Relaxed point defects in Ga7Se10 (R32)

Each is one defect in a periodic cell, named by the atoms that it adds and removes. Nearby atoms may have rearranged, and its site needn't be the most stable one. Unless it was free, the lattice is the bulk crystal's, which may come from another functional.

One interstitial Se atom (Ga28Se41, charge -3, atomic moments summing to 0.7 μB), loosely relaxed in r2SCAN+rVV10:
69
Lattice="-6.6488 -11.5161 0 -13.2977 0 0 0 -7.6774 -11.1287" pbc="T T T"
Se -13.186 -15.346 -11
Se -9.205 -14.363 -11.005
Se -16.496 -16.44 -10.171
Ga -15.49 -14.257 -10.21
Se -10.642 -17.764 -10.096
Ga -13.106 -17.564 -10.103
Ga -11.375 -14.082 -10.05
Se -12.488 -11.91 -10.02
Ga -6.348 -14.539 -9.862
Se -4.272 -12.823 -9.865
Ga -10.476 -10.543 -9.859
Ga -13.287 -7.681 -9.881
Ga -3.857 -8.683 -9.764
Se -7.142 -16.995 -8.974
Se -14.941 -9.322 -8.976
Se -11.085 -8.334 -8.959
Se -5.532 -9.553 -8.376
Se -8.908 -11.436 -8.305
Se -14.922 -13.789 -7.775
Se -11.022 -14.722 -7.682
Se -7.164 -6.04 -7.746
Se -5.826 -13.739 -7.389
Ga -5.531 -7.668 -6.975
Ga -10.519 -12.454 -6.946
Ga -13.258 -15.337 -6.816
Ga -17.004 -14.523 -6.796
Ga -13.077 -5.448 -6.674
Se -12.586 -11.164 -6.584
Ga -11.45 -8.996 -6.639
Ga -15.342 -8.655 -6.64
Se -3.345 -6.578 -6.611
Se -10.606 -5.445 -6.509
Se -16.136 -10.661 -5.667
Se -13.297 -7.737 -5.674
Se -9.443 -8.556 -5.461
Se -6.69 -11.385 -5.388
Se -1.067 -4.237 -5.089
Ga -6.328 -13.813 -4.855
Se -9.966 -12.638 -4.552
Se -5.972 -7.999 -4.597
Se -17.18 -13.914 -4.397
Ga -8.708 -10.533 -4.392
Ga -4.803 -10.156 -4.446
Ga -6.621 -3.85 -4.369
Ga -12.146 -11.569 -4.204
Ga -3.907 -6.7 -4.204
Ga -10.512 -4.811 -4.138
Se -13.819 -13.141 -3.458
Se -8.26 -5.422 -3.423
Se -4.419 -4.44 -3.43
Se -15.627 -7.872 -2.941
Se -12.132 -9.722 -2.756
Se -11.857 -5.922 -2.594
Se -0.488 -2.139 -2.375
Se -17.755 -10.855 -2.143
Se -8.301 -9.969 -2.049
Ga -13.012 -4.231 -1.371
Ga -10.506 -10.661 -1.336
Ga -17.184 -8.616 -1.294
Se -5.926 -7.322 -1.332
Ga -6.603 -11.609 -1.201
Ga -8.844 -4.689 -1.152
Ga -4.815 -5.148 -1.077
Se -10.049 -2.644 -1.052
Ga -6.502 -1.592 -1.076
Se -4.021 -1.579 -1.019
Se -15.272 -4.888 -0.81
Se -6.782 -3.82 -0.236
Se -14.485 -11.479 -0.032

Ga in place of one Se atom (Ga29Se39, charge +1), relaxed in r2SCAN+rVV10:
68
Lattice="-6.6488 -11.5161 0 -13.2977 0 0 0 -7.6774 -11.1287" pbc="T T T"
Se -13.263 -15.153 -11.071
Se -9.399 -14.41 -11.075
Se -16.587 -16.497 -10.156
Se -10.56 -17.655 -10.104
Ga -15.355 -14.372 -10.066
Se -12.617 -11.769 -10.099
Ga -13.052 -17.298 -10.004
Ga -11.45 -13.91 -10.042
Ga -13.304 -7.672 -9.889
Ga -3.861 -8.604 -9.768
Ga -5.501 -15.436 -9.748
Ga -10.564 -10.495 -9.709
Se -7.172 -16.987 -8.934
Se -14.959 -9.238 -8.936
Se -11.112 -8.277 -8.909
Se -5.65 -9.427 -8.489
Se -5.471 -13.538 -8.371
Se -8.984 -11.469 -8.274
Se -7.245 -6.031 -7.769
Se -11.137 -14.693 -7.735
Se -14.946 -13.773 -7.714
Ga -5.56 -7.621 -6.983
Ga -17.147 -14.434 -6.935
Ga -10.604 -12.477 -6.91
Ga -13.316 -15.37 -6.809
Ga -11.524 -8.969 -6.582
Ga -15.369 -8.582 -6.608
Se -3.39 -6.521 -6.595
Ga -13.085 -5.435 -6.586
Se -12.655 -11.14 -6.534
Se -10.64 -5.353 -6.547
Se -16.124 -10.601 -5.647
Se -13.342 -7.666 -5.586
Se -1.182 -3.837 -5.561
Se -6.689 -11.517 -5.54
Se -9.576 -8.562 -5.323
Se -17.296 -13.828 -4.564
Se -6.011 -8.041 -4.601
Ga -6.44 -13.751 -4.537
Se -10.028 -12.678 -4.523
Ga -8.717 -10.608 -4.522
Ga -4.87 -10.203 -4.55
Ga -6.641 -4 -4.401
Ga -12.24 -11.686 -4.189
Ga -3.943 -6.738 -4.217
Ga -10.507 -4.746 -4.172
Se -13.878 -13.315 -3.517
Se -8.323 -5.453 -3.365
Se -4.471 -4.523 -3.395
Se -15.624 -7.691 -2.803
Se -12.129 -5.637 -2.734
Se -12.375 -9.917 -2.539
Se -17.782 -10.877 -2.203
Se -8.297 -9.939 -2.179
Se -0.519 -2.196 -2.189
Ga -17.233 -8.652 -1.398
Ga -12.141 -3.733 -1.36
Ga -10.417 -10.661 -1.315
Ga -6.648 -11.525 -1.208
Ga -6.393 -1.888 -1.217
Ga -4.802 -5.222 -1.056
Se -5.977 -7.358 -1.006
Ga -8.704 -4.773 -1.034
Se -9.933 -2.653 -0.953
Se -3.881 -1.584 -1.018
Ga -13.544 -11.188 -0.576
Se -2.752 -4.725 -0.014
Se -6.625 -3.936 -0.028

Ga in place of one Se atom (Ga29Se39, charge +3), loosely relaxed in r2SCAN+rVV10:
68
Lattice="-6.6488 -11.5161 0 -13.2977 0 0 0 -7.6774 -11.1287" pbc="T T T"
Se -9.376 -14.432 -11.07
Se -2.759 -12.38 -11.118
Se -10.694 -17.598 -10.196
Se -16.636 -16.474 -10.067
Ga -15.394 -14.393 -10.103
Ga -11.468 -13.99 -10.091
Se -12.656 -11.85 -10.099
Ga -13.368 -7.653 -9.878
Ga -3.957 -8.492 -9.755
Ga -5.551 -15.391 -9.711
Ga -10.612 -10.561 -9.742
Se -7.211 -16.978 -8.902
Se -15.046 -9.197 -8.895
Se -11.155 -8.329 -8.926
Se -5.816 -9.356 -8.524
Se -5.527 -13.498 -8.332
Se -8.982 -11.478 -8.312
Ga -8.033 -7.521 -8.238
Se -15.019 -13.656 -7.759
Se -11.167 -14.697 -7.735
Ga -17.19 -14.385 -6.913
Ga -10.577 -12.456 -6.897
Ga -13.303 -14.857 -6.624
Ga -11.451 -8.971 -6.579
Ga -4.823 -8.573 -6.575
Ga -15.157 -8.414 -6.576
Se -3.421 -6.541 -6.553
Ga -13.03 -5.403 -6.586
Se -10.578 -5.307 -6.564
Se -12.633 -11.112 -6.474
Se -16.478 -10.372 -5.918
Se -1.171 -3.855 -5.552
Se -6.598 -11.547 -5.473
Se -9.39 -8.571 -5.484
Se -13.192 -7.63 -5.498
Se -17.27 -13.81 -4.536
Ga -6.424 -13.804 -4.49
Se -9.986 -12.653 -4.512
Ga -8.631 -10.611 -4.528
Se -5.994 -8.092 -4.493
Ga -4.92 -10.292 -4.202
Ga -3.96 -6.695 -4.154
Ga -10.465 -4.728 -4.175
Ga -6.668 -3.842 -4.23
Ga -12.159 -11.581 -4.11
Se -13.873 -13.102 -3.353
Se -8.279 -5.414 -3.356
Se -4.47 -4.455 -3.374
Se -15.639 -7.728 -2.794
Se -12.099 -5.665 -2.787
Se -11.968 -9.644 -2.658
Se -8.112 -9.934 -2.205
Se -0.549 -2.232 -2.165
Se -17.651 -10.956 -1.996
Ga -12.183 -3.803 -1.363
Ga -10.196 -10.641 -1.349
Ga -17.226 -8.633 -1.319
Ga -6.601 -11.596 -1.182
Se -5.968 -7.306 -0.974
Ga -4.823 -5.14 -1.02
Ga -8.712 -4.767 -1.013
Se -10 -2.695 -0.975
Ga -6.424 -1.666 -1.046
Se -3.959 -1.522 -0.982
Ga -12.867 -9.778 -0.263
Se -14.462 -11.48 -0.06
Se -13.329 -7.433 -0.086
Se -6.661 -3.839 -0.022

Ga in place of one Se atom (Ga29Se39, charge -1), relaxed in r2SCAN+rVV10:
68
Lattice="-6.6488 -11.5161 0 -13.2977 0 0 0 -7.6774 -11.1287" pbc="T T T"
Se -13.261 -15.302 -11.115
Ga -13.207 -17.71 -10.269
Se -10.573 -17.631 -10.162
Se -16.591 -16.542 -10.161
Ga -15.285 -14.447 -10.105
Ga -11.471 -14.027 -10.107
Se -12.58 -11.842 -10.138
Ga -7.868 -8.398 -9.973
Ga -13.384 -7.691 -9.92
Ga -5.478 -15.446 -9.772
Ga -10.535 -10.477 -9.758
Ga -3.828 -8.518 -9.837
Se -7.172 -16.984 -8.949
Se -14.993 -9.262 -8.926
Se -11.213 -8.289 -8.94
Se -5.68 -9.312 -8.522
Se -5.451 -13.559 -8.375
Se -8.975 -11.493 -8.331
Se -11.111 -14.696 -7.762
Se -14.927 -13.769 -7.754
Se -7.204 -5.889 -7.664
Ga -17.106 -14.454 -6.961
Ga -5.607 -7.494 -6.965
Ga -10.588 -12.488 -6.949
Ga -13.265 -15.281 -6.724
Se -12.637 -11.151 -6.559
Ga -11.515 -8.99 -6.597
Ga -15.375 -8.57 -6.609
Se -3.376 -6.506 -6.58
Ga -13.051 -5.448 -6.611
Se -10.607 -5.374 -6.564
Se -16.162 -10.601 -5.703
Se -7.792 -15.355 -5.59
Se -9.423 -8.597 -5.571
Se -13.328 -7.672 -5.597
Se -6.666 -11.53 -5.549
Se -17.263 -13.839 -4.587
Se -10.015 -12.672 -4.563
Se -6.011 -8.041 -4.591
Ga -6.407 -13.758 -4.544
Ga -8.713 -10.607 -4.545
Ga -4.875 -10.198 -4.544
Ga -6.632 -3.762 -4.301
Ga -12.208 -11.598 -4.161
Ga -3.967 -6.704 -4.202
Ga -10.455 -4.761 -4.185
Se -8.256 -5.373 -3.377
Se -4.458 -4.494 -3.373
Se -13.852 -13.129 -3.337
Se -15.64 -7.726 -2.843
Se -12.114 -5.667 -2.801
Se -12.17 -9.728 -2.739
Se -17.785 -10.912 -2.212
Se -8.291 -9.953 -2.222
Se -0.504 -2.234 -2.207
Ga -10.476 -10.632 -1.363
Ga -17.22 -8.692 -1.404
Ga -12.117 -3.791 -1.388
Ga -6.685 -11.534 -1.244
Se -5.95 -7.385 -1.024
Ga -4.799 -5.213 -1.039
Ga -8.61 -4.759 -1.007
Se -9.944 -2.681 -1.001
Se -3.887 -1.538 -1.026
Ga -6.498 -1.469 -0.866
Se -9.398 -6.755 -0.021
Se -16.007 -4.79 -0.034
Se -6.56 -3.952 -0.037

Ga in place of one Se atom (Ga29Se39, charge -3), loosely relaxed in r2SCAN+rVV10:
68
Lattice="-6.6488 -11.5161 0 -13.2977 0 0 0 -7.6774 -11.1287" pbc="T T T"
Se -13.187 -15.267 -11.094
Se -6.579 -11.747 -11.108
Ga -13.241 -17.768 -10.343
Se -16.53 -16.456 -10.187
Ga -15.218 -14.387 -10.156
Se -10.55 -17.634 -10.145
Ga -11.435 -13.922 -10.064
Se -12.647 -11.791 -10.11
Se -10.939 -8.006 -10.082
Ga -13.289 -7.502 -10.066
Ga -5.43 -15.398 -9.779
Ga -3.703 -8.507 -9.811
Ga -7.926 -8.535 -9.726
Ga -11.128 -10.088 -8.989
Se -7.13 -16.901 -8.937
Se -14.808 -9.143 -8.945
Se -5.392 -13.513 -8.388
Se -9.236 -11.454 -8.375
Se -5.502 -9.345 -8.448
Se -14.927 -13.789 -7.778
Se -11.115 -14.726 -7.741
Se -7.197 -5.909 -7.678
Ga -17.096 -14.477 -6.961
Ga -5.562 -7.465 -6.987
Ga -10.682 -12.525 -6.844
Ga -11.659 -9.279 -6.775
Ga -13.275 -15.287 -6.722
Ga -15.328 -8.537 -6.624
Se -3.339 -6.474 -6.581
Ga -13.001 -5.498 -6.602
Se -10.575 -5.388 -6.546
Se -12.823 -11.454 -6.265
Se -16.177 -10.567 -5.768
Se -6.69 -11.539 -5.594
Se -9.628 -8.675 -5.59
Se -13.274 -7.735 -5.627
Se -1.071 -3.853 -5.583
Se -17.207 -13.826 -4.609
Ga -8.786 -10.628 -4.639
Ga -4.898 -10.186 -4.599
Se -6.007 -8.02 -4.627
Ga -6.361 -13.743 -4.529
Se -9.978 -12.745 -4.486
Ga -6.674 -3.819 -4.284
Ga -3.947 -6.726 -4.216
Ga -10.427 -4.744 -4.141
Ga -12.209 -11.758 -3.977
Se -8.244 -5.503 -3.417
Se -4.467 -4.522 -3.395
Se -13.837 -13.273 -3.134
Se -15.611 -7.734 -2.859
Se -12.124 -5.575 -2.758
Se -12.273 -9.825 -2.633
Se -8.39 -9.863 -2.355
Se -17.833 -10.889 -2.289
Se -0.441 -2.186 -2.2
Ga -17.196 -8.715 -1.429
Ga -6.802 -11.404 -1.345
Ga -10.479 -10.63 -1.34
Ga -11.986 -3.685 -1.309
Ga -8.655 -4.787 -1.051
Se -9.832 -2.75 -1.128
Se -5.913 -7.397 -1.036
Ga -4.786 -5.2 -1.045
Se -3.863 -1.543 -0.98
Ga -6.512 -1.565 -0.66
Se -15.975 -4.746 -0.095
Se -9.403 -6.777 -0.009

Ga in place of one Se atom (Ga29Se39, charge +2, atomic moments summing to 0.6 μB), relaxed in r2SCAN+rVV10:
68
Lattice="-6.6488 -11.5161 0 -13.2977 0 0 0 -7.6774 -11.1287" pbc="T T T"
Se -9.399 -14.432 -11.083
Se -6.667 -11.487 -11.113
Se -2.791 -12.372 -11.043
Se -10.681 -17.524 -10.265
Se -16.64 -16.479 -10.056
Se -12.659 -11.864 -10.081
Ga -15.401 -14.378 -10.013
Ga -11.465 -14.026 -10.021
Ga -13.378 -7.65 -9.89
Ga -5.544 -15.388 -9.69
Ga -10.615 -10.571 -9.705
Ga -4.005 -8.39 -9.748
Se -11.185 -8.326 -8.95
Se -7.206 -16.978 -8.893
Se -1.802 -9.158 -8.907
Se -5.968 -9.003 -8.481
Se -5.509 -13.513 -8.29
Se -9.038 -11.576 -8.285
Ga -7.692 -6.83 -8.129
Se -11.205 -14.791 -7.718
Se -14.893 -13.866 -7.679
Ga -13.42 -15.745 -6.909
Ga -17.122 -14.397 -6.917
Ga -10.674 -12.569 -6.914
Ga -11.426 -8.987 -6.613
Ga -15.145 -8.407 -6.576
Ga -13.023 -5.404 -6.574
Se -12.654 -11.104 -6.498
Ga -4.815 -8.504 -6.529
Se -3.379 -6.506 -6.507
Se -10.575 -5.327 -6.538
Se -16.515 -10.351 -5.961
Se -9.325 -8.55 -5.6
Se -6.577 -11.546 -5.486
Se -13.169 -7.644 -5.508
Se -1.159 -3.844 -5.549
Ga -8.641 -10.602 -4.609
Se -17.256 -13.816 -4.53
Ga -6.402 -13.804 -4.482
Se -10 -12.641 -4.527
Se -5.971 -8.066 -4.441
Ga -6.661 -3.974 -4.402
Ga -4.927 -10.283 -4.199
Ga -12.194 -11.611 -4.147
Ga -3.919 -6.665 -4.106
Ga -10.447 -4.737 -4.146
Se -13.854 -13.183 -3.42
Se -8.293 -5.434 -3.295
Se -4.476 -4.454 -3.338
Se -15.614 -7.751 -2.776
Se -12.126 -5.646 -2.789
Se -11.967 -9.651 -2.716
Se -8.126 -9.931 -2.263
Se -0.542 -2.229 -2.159
Se -17.657 -10.946 -1.994
Ga -10.201 -10.644 -1.395
Ga -17.219 -8.624 -1.301
Ga -12.181 -3.808 -1.332
Ga -6.623 -11.576 -1.198
Ga -6.461 -1.661 -1.087
Se -5.968 -7.305 -0.95
Ga -4.839 -5.125 -0.987
Ga -8.714 -4.755 -0.979
Se -10.008 -2.688 -0.943
Se -3.987 -1.506 -0.95
Ga -12.871 -9.716 -0.329
Se -13.349 -7.392 -0.079
Se -14.434 -11.429 -0.031

Ga in place of one Se atom (Ga29Se39, charge -2, atomic moments summing to 0.7 μB), loosely relaxed in r2SCAN+rVV10:
68
Lattice="-6.6488 -11.5161 0 -13.2977 0 0 0 -7.6774 -11.1287" pbc="T T T"
Se -9.381 -14.412 -11.126
Se -6.637 -11.586 -11.076
Ga -13.156 -17.912 -10.464
Se -10.55 -17.641 -10.167
Se -16.567 -16.445 -10.221
Ga -15.231 -14.391 -10.209
Se -12.71 -11.848 -10.182
Ga -11.47 -13.977 -10.122
Ga -13.208 -7.486 -10.064
Se -10.842 -8.045 -10.021
Ga -5.453 -15.363 -9.801
Ga -3.621 -8.522 -9.812
Se -7.118 -16.901 -8.957
Ga -11.281 -10.168 -9.041
Se -14.733 -9.126 -8.944
Se -5.401 -13.484 -8.408
Se -9.315 -11.494 -8.425
Se -5.302 -9.46 -8.412
Ga -8.514 -8.773 -8.297
Se -7.139 -6.038 -7.852
Se -11.142 -14.746 -7.779
Se -14.923 -13.817 -7.831
Ga -17.098 -14.458 -6.996
Ga -5.462 -7.54 -7.04
Ga -13.31 -15.36 -6.797
Ga -10.729 -12.564 -6.83
Ga -11.768 -9.33 -6.81
Ga -15.307 -8.529 -6.616
Se -3.305 -6.454 -6.596
Ga -12.973 -5.491 -6.625
Se -10.548 -5.376 -6.577
Se -12.858 -11.5 -6.238
Se -16.087 -10.55 -5.682
Se -9.603 -8.737 -5.709
Se -7.704 -15.366 -5.616
Se -6.651 -11.528 -5.622
Se -13.245 -7.725 -5.62
Se -5.995 -8.002 -4.678
Se -17.192 -13.818 -4.64
Ga -6.343 -13.746 -4.56
Ga -8.728 -10.667 -4.638
Ga -4.861 -10.16 -4.617
Se -9.961 -12.753 -4.504
Ga -6.71 -3.819 -4.312
Ga -3.951 -6.674 -4.229
Ga -10.424 -4.734 -4.166
Ga -12.195 -11.762 -3.955
Se -8.253 -5.494 -3.405
Se -4.502 -4.477 -3.41
Se -13.828 -13.253 -3.103
Se -15.625 -7.668 -2.86
Se -12.129 -5.58 -2.797
Se -12.179 -9.781 -2.683
Se -8.329 -9.846 -2.378
Se -17.804 -10.838 -2.298
Se -0.444 -2.166 -2.234
Ga -17.234 -8.636 -1.454
Ga -6.736 -11.406 -1.355
Ga -10.408 -10.608 -1.37
Ga -12 -3.689 -1.364
Se -9.868 -2.71 -1.171
Ga -8.673 -4.729 -1.055
Se -5.951 -7.299 -1.044
Ga -4.837 -5.089 -1.027
Se -3.869 -1.517 -0.991
Ga -6.474 -1.373 -0.581
Se -2.694 -4.721 -0.107
Se -13.213 -7.66 -0.016

Se in place of one Ga atom (Ga27Se41, charge +1), relaxed in r2SCAN+rVV10:
68
Lattice="-6.6488 -11.5161 0 -13.2977 0 0 0 -7.6774 -11.1287" pbc="T T T"
Se -13.302 -15.351 -11.083
Se -10.683 -17.717 -10.112
Ga -13.128 -17.583 -10.088
Se -16.655 -16.445 -10.106
Ga -15.317 -14.387 -10.074
Ga -11.46 -14.081 -10.075
Se -12.554 -11.891 -10.098
Ga -5.479 -15.252 -9.796
Ga -10.442 -10.653 -9.77
Ga -4.028 -8.633 -9.794
Se -13.325 -7.646 -9.638
Se -7.28 -16.712 -9.011
Se -1.852 -9.405 -9.015
Se -10.798 -8.393 -8.992
Se -5.466 -13.437 -8.323
Se -8.88 -11.63 -8.321
Se -5.589 -9.549 -8.311
Se -11.107 -14.756 -7.737
Se -14.923 -13.759 -7.728
Se -7.221 -6.053 -7.745
Ga -17.126 -14.391 -6.926
Ga -10.539 -12.534 -6.928
Ga -5.575 -7.646 -6.93
Ga -13.299 -15.367 -6.8
Ga -11.375 -9.001 -6.672
Ga -13.101 -5.377 -6.657
Se -12.561 -11.143 -6.605
Ga -15.392 -8.659 -6.647
Se -3.367 -6.572 -6.594
Se -10.655 -5.32 -6.6
Se -13.287 -7.684 -5.817
Se -16.036 -10.626 -5.511
Se -9.353 -8.578 -5.52
Se -1.181 -3.83 -5.52
Se -6.644 -11.522 -5.436
Se -17.284 -13.849 -4.532
Ga -6.427 -13.759 -4.47
Se -9.995 -12.66 -4.529
Ga -8.697 -10.588 -4.478
Ga -4.822 -10.205 -4.473
Se -5.969 -8.045 -4.533
Ga -6.651 -3.848 -4.365
Ga -12.179 -11.548 -4.207
Ga -3.915 -6.705 -4.201
Ga -10.501 -4.779 -4.198
Se -13.854 -13.142 -3.447
Se -8.287 -5.435 -3.428
Se -4.45 -4.46 -3.44
Se -12.14 -9.657 -2.815
Se -15.593 -7.681 -2.807
Se -12.163 -5.68 -2.803
Se -17.753 -10.871 -2.082
Se -8.305 -9.939 -2.085
Se -0.526 -2.224 -2.078
Ga -10.551 -10.591 -1.368
Ga -17.192 -8.6 -1.366
Ga -12.13 -3.839 -1.352
Ga -6.654 -11.51 -1.253
Ga -4.783 -5.09 -1.094
Ga -8.662 -4.822 -1.086
Ga -6.485 -1.598 -1.105
Se -5.932 -7.253 -1.044
Se -9.951 -2.746 -1.027
Se -4.038 -1.514 -1.043
Se -6.642 -3.834 -0.099
Se -14.491 -11.512 -0.025
Se -9.403 -6.803 -0.036
Se -16.007 -4.722 -0.021

Se in place of one Ga atom (Ga27Se41, charge -1), relaxed in r2SCAN+rVV10:
68
Lattice="-6.6488 -11.5161 0 -13.2977 0 0 0 -7.6774 -11.1287" pbc="T T T"
Se -13.275 -15.364 -11.053
Se -10.723 -17.811 -10.072
Ga -13.145 -17.622 -10.082
Se -16.655 -16.4 -10.078
Ga -15.295 -14.374 -10.085
Ga -11.433 -14.067 -10.07
Se -12.506 -11.888 -10.06
Se -0.826 -7.465 -9.888
Ga -5.45 -15.12 -9.733
Ga -10.38 -10.525 -9.667
Ga -4.053 -8.768 -9.732
Se -7.254 -16.455 -9.003
Se -15.239 -9.676 -9.011
Se -10.867 -8.353 -9.015
Se -5.255 -13.224 -8.355
Se -8.867 -11.756 -8.334
Se -5.785 -9.523 -8.327
Se -11.097 -14.788 -7.734
Se -14.888 -13.743 -7.732
Se -7.266 -6.052 -7.738
Ga -17.097 -14.337 -6.894
Ga -10.55 -12.555 -6.927
Ga -5.631 -7.659 -6.924
Ga -13.297 -15.378 -6.826
Ga -11.382 -8.958 -6.799
Ga -15.389 -8.733 -6.728
Ga -13.116 -5.356 -6.741
Se -12.552 -11.139 -6.604
Se -3.393 -6.638 -6.629
Se -10.659 -5.266 -6.585
Se -13.318 -7.671 -5.882
Se -16.084 -10.63 -5.472
Se -9.42 -8.586 -5.508
Se -1.148 -3.822 -5.496
Se -6.661 -11.521 -5.422
Se -17.277 -13.817 -4.498
Se -10.011 -12.673 -4.525
Ga -8.739 -10.586 -4.507
Se -6 -8.044 -4.517
Ga -6.431 -13.743 -4.431
Ga -4.861 -10.213 -4.409
Ga -6.657 -3.858 -4.391
Ga -12.178 -11.535 -4.221
Ga -3.919 -6.751 -4.228
Ga -10.524 -4.746 -4.186
Se -13.847 -13.153 -3.469
Se -4.444 -4.483 -3.497
Se -8.305 -5.415 -3.425
Se -12.18 -9.689 -2.777
Se -15.621 -7.74 -2.818
Se -12.175 -5.632 -2.774
Se -8.375 -9.921 -2.166
Se -0.514 -2.199 -2.061
Se -17.883 -10.851 -2.01
Ga -10.552 -10.606 -1.343
Ga -17.22 -8.61 -1.332
Ga -12.12 -3.797 -1.298
Ga -6.82 -11.471 -1.114
Ga -4.746 -5.084 -1.14
Ga -8.679 -4.814 -1.07
Ga -6.498 -1.581 -1.122
Se -5.918 -7.21 -1.017
Se -9.93 -2.735 -0.984
Se -4.059 -1.535 -1.034
Se -15.909 -4.766 -0.179
Se -14.527 -11.494 -0.083
Se -9.428 -6.828 -0.105
Se -6.619 -3.838 -0.137

Se in place of one Ga atom (Ga27Se41, charge -3), loosely relaxed in r2SCAN+rVV10:
68
Lattice="-6.6488 -11.5161 0 -13.2977 0 0 0 -7.6774 -11.1287" pbc="T T T"
Se -16.003 -12.462 -11.09
Se -7.75 -7.769 -11.065
Se -13.239 -15.337 -10.991
Se -9.365 -14.32 -10.969
Se -10.621 -17.723 -10.135
Ga -13.032 -17.613 -10.063
Se -16.638 -16.526 -10.099
Ga -15.313 -14.464 -10.047
Se -12.444 -11.806 -10.045
Ga -10.52 -10.258 -9.893
Ga -13.413 -7.652 -9.869
Ga -11.423 -14.052 -9.802
Ga -5.535 -15.431 -9.74
Ga -3.825 -8.607 -9.722
Se -7.25 -16.934 -8.912
Se -8.429 -10.312 -8.882
Se -14.947 -9.266 -8.87
Se -11.264 -8.174 -8.913
Se -5.476 -13.559 -8.337
Se -5.302 -9.608 -8.203
Se -14.933 -13.877 -7.694
Se -9.218 -12.232 -7.728
Se -7.231 -6.183 -7.74
Se -11.15 -14.808 -7.589
Ga -17.142 -14.483 -6.928
Ga -5.515 -7.674 -6.902
Ga -13.257 -15.484 -6.791
Ga -11.591 -9.089 -6.614
Ga -13.114 -5.441 -6.571
Se -12.791 -11.118 -6.526
Ga -15.308 -8.687 -6.513
Se -3.335 -6.596 -6.527
Se -10.649 -5.397 -6.53
Ga -9.072 -11.149 -5.599
Se -13.308 -7.643 -5.569
Se -6.583 -11.587 -5.541
Se -9.532 -8.824 -5.506
Se -1.183 -3.842 -5.517
Se -16.03 -10.603 -5.349
Se -17.289 -13.889 -4.559
Ga -6.454 -13.75 -4.491
Se -6.011 -8.065 -4.523
Ga -4.895 -10.252 -4.441
Ga -12.126 -11.598 -4.282
Ga -6.672 -3.904 -4.345
Se -10.062 -12.762 -4.201
Ga -3.943 -6.773 -4.17
Ga -10.502 -4.792 -4.145
Se -13.81 -13.216 -3.386
Se -4.451 -4.536 -3.424
Se -8.315 -5.452 -3.313
Se -12.242 -9.839 -2.671
Se -15.628 -7.696 -2.724
Se -12.14 -5.706 -2.729
Se -17.843 -10.909 -2.081
Se -8.264 -9.88 -2.134
Se -0.523 -2.214 -2.14
Ga -10.382 -10.661 -1.492
Ga -17.238 -8.696 -1.348
Ga -12.178 -3.808 -1.339
Ga -6.798 -11.444 -1.165
Se -10.022 -2.638 -1.194
Ga -4.761 -5.176 -1.087
Ga -6.348 -1.63 -1.086
Se -5.951 -7.328 -0.99
Ga -8.707 -4.696 -0.99
Se -3.915 -1.576 -0.935
Se -6.561 -3.882 -0.095

Se in place of one Ga atom (Ga27Se41, charge -2, atomic moments summing to 0.7 μB), relaxed in r2SCAN+rVV10:
68
Lattice="-6.6488 -11.5161 0 -13.2977 0 0 0 -7.6774 -11.1287" pbc="T T T"
Se -16.017 -12.452 -11.09
Se -7.759 -7.767 -11.077
Se -13.253 -15.344 -11.016
Se -9.328 -14.286 -10.886
Se -10.618 -17.713 -10.124
Ga -13.04 -17.614 -10.071
Se -16.643 -16.525 -10.112
Ga -15.324 -14.459 -10.058
Se -12.442 -11.808 -10.069
Ga -10.514 -10.266 -9.964
Ga -13.387 -7.673 -9.894
Ga -11.45 -14.075 -9.831
Ga -5.543 -15.442 -9.748
Ga -3.821 -8.609 -9.724
Se -7.24 -16.969 -8.931
Se -14.932 -9.277 -8.881
Se -11.214 -8.188 -8.937
Se -8.5 -10.389 -8.732
Se -5.493 -13.559 -8.357
Se -5.325 -9.602 -8.226
Se -7.246 -6.186 -7.753
Se -14.94 -13.872 -7.703
Se -11.173 -14.825 -7.61
Se -9.555 -12.028 -7.476
Ga -17.153 -14.478 -6.945
Ga -5.528 -7.672 -6.915
Ga -13.281 -15.494 -6.798
Se -12.571 -11.173 -6.568
Ga -11.537 -9.035 -6.602
Ga -13.109 -5.466 -6.589
Se -10.65 -5.397 -6.553
Ga -15.341 -8.658 -6.545
Se -3.352 -6.577 -6.535
Se -6.579 -11.597 -5.558
Se -13.316 -7.673 -5.578
Se -1.186 -3.844 -5.571
Se -16.015 -10.62 -5.424
Se -9.511 -8.7 -5.43
Ga -8.955 -11 -5.241
Se -17.294 -13.898 -4.571
Ga -6.454 -13.783 -4.497
Ga -4.857 -10.251 -4.467
Se -6 -8.085 -4.535
Ga -6.679 -3.916 -4.35
Se -10.011 -12.805 -4.152
Ga -12.071 -11.64 -4.248
Ga -3.949 -6.763 -4.169
Ga -10.502 -4.811 -4.167
Se -13.806 -13.207 -3.42
Se -4.473 -4.538 -3.396
Se -8.319 -5.469 -3.328
Se -12.223 -9.843 -2.696
Se -15.631 -7.704 -2.742
Se -12.131 -5.723 -2.741
Se -8.267 -9.929 -2.19
Se -0.531 -2.241 -2.156
Se -17.828 -10.914 -2.114
Ga -10.39 -10.643 -1.451
Ga -17.244 -8.692 -1.36
Ga -12.17 -3.818 -1.363
Ga -6.777 -11.474 -1.198
Se -9.998 -2.641 -1.219
Ga -4.781 -5.183 -1.056
Ga -6.354 -1.607 -1.111
Se -5.968 -7.33 -0.996
Ga -8.704 -4.72 -1.015
Se -3.921 -1.566 -0.931
Se -6.592 -3.85 -0.103
